Relaxed point defects in ScCuS2 (P3m1)

Each is one defect in a periodic cell, named by the atoms that it adds and removes. Nearby atoms may have rearranged, and its site needn't be the most stable one. Unless it was free, the lattice is the bulk crystal's, which may come from another functional.

One S vacancy (Cu18S35Sc18), relaxed in r2SCAN:
71
Lattice="-11.203 0 0 5.6015 -9.7021 0 -16.8046 9.7021 11.9958" pbc="T T T"
Sc -5.61 -3.239 0.041
Sc -1.859 -3.239 0.041
Sc -3.734 0.009 0.041
S -9.336 -5.39 1.532
S -5.587 -5.463 1.553
S -1.882 -5.463 1.553
S -3.734 -2.156 1.575
S -11.147 -2.107 1.553
S -7.524 -2.107 1.553
S -13 1.102 1.553
S -5.672 1.102 1.553
Cu 1.867 -7.583 2.347
Cu -7.437 -4.294 2.347
Cu -0.032 -4.294 2.347
Cu -9.336 -0.376 2.298
Cu -10.595 1.805 2.298
Cu -8.076 1.805 2.298
Cu -3.734 -4.336 2.377
Cu -5.622 -1.066 2.377
Cu -1.846 -1.066 2.377
S -11.211 -4.308 4.617
S -7.461 -4.308 4.617
S -3.734 -4.31 4.638
S -13.072 -1.079 4.638
S -5.599 -1.079 4.638
S -9.336 -1.048 4.571
S -14.937 2.147 4.617
S -11.177 2.141 4.571
S -7.495 2.141 4.571
Sc -9.336 -3.215 5.939
Sc -16.821 3.224 5.939
Sc -13.054 3.224 5.939
Sc -13.07 -3.234 5.98
Sc -5.602 -3.234 5.98
Sc -14.937 0 5.98
Sc -11.187 0.009 5.956
Sc -7.484 0.009 5.956
Sc -9.336 3.216 5.956
S -14.937 -2.156 7.539
S -11.195 -2.153 7.524
S -7.477 -2.153 7.524
S -16.811 1.084 7.524
S -13.063 1.084 7.524
S -9.336 1.078 7.528
S -18.67 4.303 7.524
S -14.937 4.312 7.497
S -11.205 4.303 7.524
Cu -16.811 -1.074 8.371
Cu -13.064 -1.074 8.371
Cu -9.336 -1.073 8.388
Cu -18.676 2.153 8.388
Cu -14.937 2.162 8.37
Cu -11.199 2.153 8.388
Cu -20.539 5.383 8.371
Cu -16.799 5.387 8.37
Cu -13.076 5.387 8.37
S -14.937 2.142 10.641
S -20.539 5.432 10.64
S -16.817 5.397 10.641
S -13.058 5.397 10.641
S -22.37 8.603 10.64
S -18.708 8.603 10.64
S -20.539 -1.043 10.657
S -22.375 2.138 10.657
S -18.702 2.138 10.657
Sc -16.809 3.231 11.977
Sc -13.065 3.231 11.977
Sc -20.539 3.315 11.951
Sc -14.937 6.474 11.977
Sc -24.203 9.662 11.951
Sc -16.875 9.662 11.951
